Relaxed surfaces of TaHfN3 (Pnma)

Miller indices refer to the conventional cell with roughly a = 8.3 Å, b = 3.1 Å, c = 8.2 Å. A slab's termination, or an adsorbate's site, needn't be the most stable one. Unless it was free, the lattice is the bulk crystal's, which may come from another functional.

A (101) slab (8 Hf, 24 N and 8 Ta atoms), relaxed in r2SCAN:
40
Lattice="3.0842 0 0 0 11.652 0 0 0 26.0364" pbc="T T F"
N 2.239 5.646 7.603
N 0.696 8.552 7.595
N 0.696 11.354 8.081
Ta 0.696 6.681 8.279
Ta 2.239 0.922 8.501
Hf 2.239 9.484 8.566
N 0.696 2.464 8.682
Hf 2.239 4.074 9.068
N 2.239 7.633 9.65
N 0.696 5.265 9.901
N 2.239 0.499 10.338
N 0.696 9.793 10.598
N 2.239 3.362 11.147
Hf 0.696 7.587 11.164
Hf 0.696 1.775 11.331
Ta 2.239 10.51 11.773
Ta 0.696 4.61 12.013
N 2.239 6.063 12.029
N 2.239 8.455 12.626
N 2.239 0.858 12.683
N 0.696 10.587 13.32
N 0.696 2.99 13.377
N 0.696 5.382 13.975
Ta 2.239 6.835 13.99
Ta 0.696 0.935 14.23
Hf 2.239 9.671 14.672
Hf 2.239 3.858 14.84
N 0.696 8.083 14.856
N 2.239 1.653 15.405
N 0.696 10.946 15.666
N 2.239 6.18 16.102
N 0.696 3.812 16.353
Hf 0.696 7.371 16.935
N 2.239 8.981 17.321
Hf 0.696 1.961 17.437
Ta 0.696 10.523 17.502
Ta 2.239 4.764 17.724
N 2.239 0.092 17.922
N 2.239 2.893 18.408
N 0.696 5.799 18.4

A (011) slab (16 Hf, 48 N and 16 Ta atoms), relaxed in r2SCAN:
80
Lattice="8.2737 0 0 0 8.7651 0 0 0 25.8802" pbc="T T F"
N 3.94 2.468 7.618
N 0.197 6.85 7.618
N 0.736 1.714 7.696
N 6.583 3.792 7.733
N 3.401 6.096 7.696
N 5.827 8.175 7.733
Hf 5.661 1.433 8.072
Hf 6.749 5.815 8.072
Ta 3.799 4.242 8.345
Ta 0.338 8.624 8.345
N 1.895 4.07 8.512
N 2.242 8.452 8.512
Ta 8.239 3.188 8.672
Ta 4.172 7.57 8.672
Hf 2.574 1.751 9.124
Hf 1.562 6.133 9.124
N 7.135 1.695 9.602
N 5.275 6.077 9.602
N 4.503 0.86 9.747
N 7.908 5.243 9.747
N 3.904 3.552 10.304
N 0.233 7.934 10.304
N 0.937 2.843 10.593
N 3.2 7.225 10.593
Hf 5.648 2.424 10.99
Hf 6.762 6.806 10.99
N 2.147 0.877 11.319
Ta 0.077 1.031 11.29
N 1.989 5.26 11.319
Ta 4.059 5.413 11.29
Ta 8.191 4.329 11.644
Ta 4.219 8.712 11.644
N 6.302 0.093 11.685
N 6.108 4.476 11.685
Hf 2.546 2.934 12.121
Hf 1.59 7.317 12.121
N 7.337 2.538 12.439
N 5.073 6.921 12.439
N 4.459 1.938 12.634
N 7.951 6.32 12.634
N 0.322 0.191 13.246
N 3.815 4.574 13.246
N 0.937 3.973 13.441
N 3.2 8.356 13.441
Hf 5.727 3.577 13.759
Hf 6.683 7.96 13.759
N 2.165 2.036 14.195
Ta 0.082 2.182 14.236
N 1.972 6.418 14.195
Ta 4.054 6.565 14.236
Ta 4.214 1.098 14.59
N 6.284 1.252 14.561
Ta 8.196 5.481 14.59
N 6.126 5.634 14.561
Hf 2.626 4.088 14.89
Hf 1.511 8.47 14.89
N 7.337 3.669 15.287
N 5.074 8.051 15.287
N 4.37 2.96 15.576
N 8.041 7.342 15.576
N 0.366 1.269 16.133
N 3.771 5.651 16.133
N 2.998 0.434 16.278
N 1.138 4.817 16.278
Hf 6.711 0.378 16.757
Hf 5.699 4.761 16.757
Ta 0.035 3.324 17.208
Ta 4.102 7.706 17.208
N 6.379 2.442 17.369
N 6.031 6.824 17.369
Ta 4.475 2.27 17.535
Ta 7.936 6.652 17.535
Hf 1.524 0.696 17.809
Hf 2.613 5.079 17.809
N 1.691 2.719 18.147
N 2.446 7.102 18.147
N 4.873 0.415 18.184
N 7.538 4.798 18.184
N 4.334 4.044 18.262
N 8.076 8.426 18.262

A (112) slab (20 Hf, 60 N and 20 Ta atoms), relaxed in r2SCAN:
100
Lattice="8.8298 0 0 -2.1546 10.036 0 0 0 27.264" pbc="T T F"
N 0.104 8.932 7.515
N 3.087 6.628 7.717
N 8.298 2.402 8.238
Hf 1.087 0.776 8.277
N -0.022 5.541 8.493
N 3.588 9.708 8.493
Ta 7.269 4.423 8.655
Hf -1.041 7.568 8.729
Ta 1.559 9.34 8.671
N 2.192 3.747 8.844
N 6.091 6.07 8.756
N 6.317 9.168 8.778
Hf 4.347 7.665 8.871
Ta 2.096 5.689 9.004
Ta 7.017 0.993 9.124
N 3.176 1.144 9.084
N 5.869 2.574 9.438
Hf 3.863 3.144 9.935
N 2.281 7.866 9.991
N 0.022 8.961 10.15
N 0.738 1.17 10.166
Hf 0.635 3.276 10.222
N 3.827 5.449 10.24
N 7.347 4.366 10.607
Ta 5.744 5.841 10.875
N -1.187 7.076 10.901
N 7.095 0.59 11.138
Ta 2.617 0.744 11.099
N 1.092 5.426 11.15
N 4.987 7.816 11.107
Hf 6.738 9.19 11.057
Ta 0.783 7.448 11.424
N 2.347 2.913 11.482
Hf 3.289 9.185 11.502
N 4.548 1.278 11.586
Ta 6.449 2.602 11.554
N 4.999 4.043 11.872
N -0.481 2.846 12.241
Hf 2.896 4.953 12.288
N 1.221 9.327 12.425
N 1.07 0.614 12.561
Hf -0.543 5.066 12.58
N 2.81 7.118 12.636
N 6.199 5.989 12.979
Ta 4.742 7.423 13.335
N 6.587 8.687 13.273
Ta 1.596 2.507 13.433
Hf 7.874 0.751 13.478
N 0.03 7.064 13.474
N 3.957 9.446 13.562
N 6.162 2.204 13.702
Hf 4.399 0.863 13.786
N 1.258 4.587 13.79
Ta -0.307 9.143 13.831
Ta 5.377 4.227 13.929
N 3.531 2.963 13.991
N 3.92 5.661 14.285
N 7.308 4.532 14.629
N 2.373 1 14.703
Hf 1.832 6.585 14.684
N 0.068 2.324 14.839
Hf 7.222 6.697 14.976
N 1.77 8.805 15.023
N 5.12 7.607 15.392
N 7.726 0.337 15.678
Ta 3.669 9.048 15.71
Hf 6.829 2.466 15.762
Ta 0.506 4.203 15.84
N -1.058 8.737 15.782
N 5.178 1.024 16.126
N 0.196 6.224 16.114
Ta 0.826 0.871 16.165
Hf 3.38 2.461 16.207
N 5.132 3.834 16.157
N 2.476 4.575 16.363
Ta 4.375 5.81 16.389
N 2.771 7.284 16.657
N 6.291 6.202 17.024
Hf 0.654 8.375 17.042
N 2.705 0.445 17.098
N 1.267 2.689 17.114
N 7.837 3.784 17.273
Hf 6.256 8.507 17.329
N 4.25 9.077 17.826
Ta 5.256 0.621 18.14
N 0.267 0.47 18.18
Ta -0.807 5.962 18.26
Hf 5.771 3.986 18.393
N -0.904 7.903 18.42
N 3.802 2.482 18.486
Hf 2.33 4.083 18.535
N 4.028 5.58 18.508
Ta -0.271 2.311 18.593
Ta 2.85 7.227 18.609
N 6.53 1.943 18.771
N 1.31 6.11 18.771
Hf 2.357 0.838 18.987
N 1.821 9.249 19.026
N 7.032 5.022 19.547
N 1.185 2.718 19.749

A (111) slab (16 Hf, 48 N and 16 Ta atoms), relaxed in r2SCAN with the first 33 atoms held:
80
Lattice="8.7651 0 0 1.0852 8.7629 0 0 0 26.2368" pbc="T T F"
N 1.486 0.947 10.978
N 5.291 1.575 10.967
N 7.321 5.216 11.301
N 4.536 8.3 11.268
N 8.918 8.478 11.33
N 3.515 5.701 11.7
Ta 3.351 1.487 11.909
Hf 6.331 3.251 11.966
Hf 2.476 7.634 11.961
Ta 8.753 1.569 12.343
Hf 1.948 4.185 12.292
Hf 6.859 8.568 12.287
N 0.909 6.118 12.553
N 4.271 3.342 12.922
N 8.654 3.519 12.984
N 5.869 6.603 12.952
N 6.813 1.481 13.285
N 1.853 2.109 13.274
Ta 7.734 5.601 13.344
Ta 4.37 5.267 13.634
N 4.206 0.624 13.693
N 1.486 8.759 13.704
N 6.235 4.265 14.027
N 3.45 7.349 13.994
N 7.833 7.526 14.056
N 2.43 4.749 14.426
Ta 2.266 0.536 14.635
Hf 5.245 2.3 14.692
Hf 1.391 6.683 14.687
Hf 0.863 3.234 15.017
Hf 5.773 7.617 15.012
Ta 7.668 0.618 15.069
N 8.589 5.167 15.278
Ta 1.162 8.068 7.851
N 8.122 8.513 7.868
N 7.472 5.759 8.077
N 0.954 0.888 8.302
N 6.26 2.58 8.342
N 2.827 3.395 8.303
Ta 6.486 7.316 8.369
N 4.282 0.592 8.538
N 4.584 6.636 8.937
Ta 4.48 2.482 9.088
Hf 7.213 4.125 9.238
Hf 3.733 8.492 9.328
N 1.784 7.047 9.419
Hf 3.029 5.097 9.53
Hf 6.872 0.932 9.622
Ta 1.301 2.625 9.583
N 5.268 4.321 10.135
N 0.93 4.571 10.078
N 6.975 7.544 10.23
N 8.025 2.447 10.487
N 2.911 3.061 10.694
Ta 8.814 6.517 10.659
Ta 5.425 6.201 10.962
N 3.181 2.36 15.605
N 4.814 5.721 15.728
N 7.494 2.611 15.801
N 0.736 1.221 15.937
N 5.754 0.551 16.023
Ta 3.277 4.3 16.326
N 9.318 7.724 16.262
Ta 6.579 4.442 16.371
N 4.115 8.428 16.409
N 6.765 6.54 16.991
N 4.952 3.414 17.07
N 1.478 3.862 17.072
Hf 9.157 5.663 17.331
Hf 3.681 1.357 17.538
N 2.626 6.3 17.526
Ta 2.06 8.438 17.508
Hf 4.673 6.861 17.629
Hf 8.749 2.431 17.701
Ta 7.394 8.289 17.661
N 7.74 4.274 17.974
N 7.947 0.589 18.425
N 1.838 1.215 18.374
N 5.736 8.523 18.577
N 9.224 8.047 18.861

A (012) slab (20 Hf, 60 N and 20 Ta atoms), relaxed in r2SCAN:
100
Lattice="8.2737 0 0 0 10.2647 0 0 0 27.4184" pbc="T T F"
N 1.451 1.974 7.321
N 0.305 9.445 7.664
N 6.152 0.266 7.773
Ta 8.118 1.132 7.902
N 3.343 8.89 7.901
Hf 2.577 3.296 8.3
Hf 6.858 8.513 8.28
Ta 4.386 0.135 8.519
N 7.223 2.928 8.528
N 6.65 6.416 8.531
N 3.859 5.199 8.639
N 4.379 2.379 8.856
Ta 3.79 7.152 8.976
N 1.047 4.633 9.119
N 1.929 7.063 9.247
Hf 1.557 9.197 9.245
Hf 5.655 4.132 9.267
Ta 8.263 6.188 9.639
N 5.221 9.013 9.743
N 0.287 0.891 9.893
N 7.934 8.41 10.097
Ta 0.042 3.038 10.164
N 3.196 0.337 10.271
N 2.146 2.87 10.373
Hf 2.578 5.096 10.693
N 7.235 4.854 10.844
Hf 6.747 10.239 10.803
Ta 4.232 2.102 10.901
N 6.299 2.16 10.918
N 3.907 6.924 11.082
N 4.501 4.215 11.26
Ta 4.018 9.023 11.504
N 0.956 6.379 11.614
N 2.004 8.916 11.627
Hf 1.571 0.919 11.77
Hf 5.681 5.973 11.972
N 5.041 0.507 12.154
Ta 8.194 8.088 12.178
N 6.119 8.207 12.152
N 0.32 2.748 12.425
N 7.943 0.017 12.524
N 3.205 2.201 12.784
Ta 0.116 4.781 12.79
N 2.189 4.719 12.86
Hf 6.691 1.882 13.117
Hf 2.557 6.95 13.107
Ta 4.224 3.917 13.444
N 6.305 4.027 13.365
N 7.349 6.548 13.399
N 4.476 6.065 13.744
N 3.797 8.762 13.675
Ta 4.05 0.645 13.974
N 0.925 8.279 14.02
N 1.968 0.535 14.053
Hf 1.582 2.681 14.302
Hf 5.717 7.878 14.311
N 5.068 2.361 14.635
Ta 8.158 10.046 14.629
N 6.084 10.108 14.559
N 0.331 4.546 14.894
N 7.953 1.815 14.993
Ta 0.08 6.739 15.241
N 3.232 4.056 15.265
N 2.155 6.62 15.266
Hf 2.593 8.854 15.446
Hf 6.702 3.644 15.648
N 6.27 5.911 15.791
N 7.317 8.448 15.804
Ta 4.256 5.804 15.914
N 3.773 0.347 16.158
N 4.366 7.903 16.336
N 1.975 2.402 16.5
Ta 4.042 2.46 16.518
Hf 1.527 4.588 16.616
N 1.039 9.973 16.575
Hf 5.695 9.732 16.726
N 6.128 1.692 17.045
N 5.077 4.225 17.147
Ta 8.232 1.525 17.254
N 0.34 6.418 17.322
N 7.987 3.672 17.526
N 3.053 5.814 17.676
Ta 0.01 8.639 17.78
Hf 2.619 0.43 18.152
Hf 6.717 5.63 18.173
N 6.345 7.764 18.171
N 7.227 10.195 18.299
Ta 4.483 7.675 18.443
N 3.895 2.184 18.562
N 4.415 9.628 18.78
N 1.05 1.634 18.89
Ta 3.888 4.428 18.899
N 1.624 8.411 18.888
Hf 5.696 1.267 19.119
Hf 1.416 6.315 19.138
Ta 0.156 3.43 19.517
N 4.931 5.938 19.518
N 2.122 4.297 19.645
N 7.969 5.382 19.754
N 6.823 2.588 20.097

A (211) slab (20 Hf, 60 N and 20 Ta atoms), relaxed in r2SCAN:
100
Lattice="8.7651 0 0 2.1705 10.0892 0 0 0 27.1978" pbc="T T F"
N 2.537 10.078 7.684
N 6.342 1.12 7.888
Hf 3.811 8.58 7.924
N 3.101 2.471 7.991
N 2.634 6.803 8.008
N 5.364 9.876 8.077
N 8.011 7.231 8.471
Hf 9.441 9.482 8.525
Ta 1.713 1.313 8.628
Ta 4.599 1.028 8.724
Ta 9.772 6.336 8.859
N 8.052 4.518 9.02
Ta 6.531 5.934 9.139
Hf 7.435 2.452 9.273
N 4.728 5.002 9.522
Hf 3.133 3.531 9.77
N 0.941 2.631 9.931
N 5.627 7.552 9.864
N 3.555 8.899 9.985
N 7.82 0.519 10.135
N 5.364 2.48 10.065
N 9.929 7.842 10.09
N 7.418 9.681 10.113
N 2.929 1.165 10.269
Hf 3.624 6.727 10.339
N 1.915 5.203 10.384
Ta 5.439 9.358 10.835
Hf 7.945 7.768 10.933
Ta 8.808 4.487 11.082
N 6.995 5.628 11.059
N 7.311 3.004 11.443
Ta 5.503 4.122 11.37
Ta 2.173 9.316 11.436
Hf 6.287 0.916 11.612
N 3.532 3.423 11.925
Hf 1.94 1.74 12.082
N 4.515 5.985 12.188
N 8.963 6.117 12.345
N 2.56 7.406 12.348
N 8.955 9.006 12.395
N 4.036 9.585 12.448
N 4.237 0.816 12.508
N 6.355 8.051 12.48
N 8.695 0.949 12.64
Hf 2.449 5.188 12.739
N 0.909 3.55 12.829
Hf 6.936 6.031 13.288
Ta 4.432 7.723 13.342
N 5.894 3.924 13.385
Ta 7.771 2.845 13.504
Ta 4.333 2.464 13.693
N 6.21 1.384 13.812
Ta 9.843 7.675 13.856
Hf 7.339 9.367 13.91
N 2.43 1.759 14.369
Hf 0.89 0.121 14.459
N 3.409 4.36 14.558
N 7.867 4.493 14.689
N 1.474 5.813 14.75
N 7.92 7.347 14.718
N 5.319 6.392 14.803
N 2.95 7.992 14.85
N 5.312 9.281 14.853
N 9.759 9.413 15.01
Hf 1.399 3.569 15.115
N 8.572 1.886 15.273
Hf 5.817 4.393 15.586
Ta 6.601 1.187 15.828
N 4.793 2.305 15.755
Ta 3.336 6.082 15.762
Ta 3.296 0.822 16.116
N 7.28 9.77 16.138
Hf 6.33 7.63 16.265
Ta 8.835 6.04 16.362
N 1.424 0.106 16.813
N 9.175 4.144 16.929
Hf 1.885 8.671 16.859
N 6.74 2.828 17.133
N 4.284 4.79 17.063
N 6.856 5.717 17.085
N 4.345 7.556 17.108
N 1.955 6.499 17.213
N 2.398 2.678 17.267
N 8.647 7.846 17.334
Hf 8.971 1.777 17.428
N 7.376 0.307 17.675
Hf 4.669 2.857 17.925
Ta 7.743 9.464 18.059
N 4.052 0.791 18.178
Ta 4.502 9.062 18.339
Ta 7.505 4.281 18.473
Ta 1.626 3.996 18.57
Hf 4.833 5.916 18.673
N 6.264 8.167 18.727
N 8.91 5.522 19.121
N 9.003 2.838 19.207
N 2.875 8.595 19.19
N 5.762 4.189 19.309
Hf 1.698 6.818 19.274
N 2.972 5.32 19.514

A (111) slab (16 Hf, 48 N and 16 Ta atoms), relaxed in r2SCAN:
80
Lattice="8.7651 0 0 1.0852 8.7629 0 0 0 25.6139" pbc="T T F"
N 5.505 1.841 7.59
N 5.571 8.272 7.62
Ta 5.294 6.452 7.835
N 9.278 8.668 7.809
N 2.006 0.744 7.907
N 6.866 5.316 7.919
N 3.421 5.758 8.234
N 8.743 3.334 8.276
Hf 6.372 0.056 8.538
Ta 3.778 1.422 8.47
Hf 6.548 3.27 8.539
Hf 2.2 7.542 8.548
Ta 0.347 1.487 8.732
Hf 1.854 4.225 8.968
N 0.822 6.018 9.228
N 4.094 3.361 9.328
N 5.649 6.633 9.724
Ta 7.645 5.777 9.817
N 6.951 1.601 9.882
N 1.613 2.274 10.12
N 4.131 0.67 10.268
Ta 4.306 5.193 10.277
N 1.476 8.721 10.312
N 7.789 7.605 10.517
N 6.203 4.233 10.565
N 3.376 7.341 10.605
N 2.396 4.749 11.045
Ta 2.232 0.532 11.196
Hf 5.232 2.273 11.278
Hf 1.38 6.691 11.273
Ta 7.715 0.687 11.616
Hf 5.762 7.654 11.576
N 8.539 5.133 11.737
Hf 0.927 3.235 11.799
N 3.202 2.407 12.308
N 7.607 2.615 12.295
N 4.752 5.632 12.265
N 5.744 0.568 12.569
Ta 6.618 4.633 12.583
N 0.783 1.151 12.654
Ta 3.315 4.333 13.031
N 9.151 7.814 12.96
N 4.19 8.398 13.045
N 5.182 3.334 13.349
N 2.326 6.351 13.319
N 6.731 6.559 13.306
Hf 9.007 5.731 13.815
N 1.395 3.833 13.877
Hf 4.172 1.311 14.038
Ta 2.219 8.279 13.997
Hf 8.554 2.275 14.341
Hf 4.702 6.693 14.336
Ta 7.702 8.434 14.418
N 7.538 4.216 14.569
N 6.558 1.624 15.009
N 3.731 4.733 15.049
N 2.145 1.361 15.097
N 8.457 0.244 15.302
Ta 5.627 3.773 15.337
N 5.803 8.296 15.346
N 8.321 6.692 15.494
N 2.983 7.365 15.732
Ta 2.289 3.189 15.797
N 4.285 2.333 15.89
N 5.84 5.605 16.286
N 9.111 2.948 16.386
Hf 8.08 4.74 16.646
Ta 9.587 7.478 16.882
Hf 2.476 0.147 17.076
Hf 7.734 1.423 17.066
Hf 3.386 5.696 17.075
Ta 6.155 7.544 17.144
N 1.191 5.632 17.338
N 6.513 3.208 17.38
N 3.067 3.649 17.695
N 7.928 8.221 17.707
N 0.656 0.298 17.805
Ta 4.639 2.514 17.779
N 4.363 0.694 17.994
N 4.429 7.125 18.024
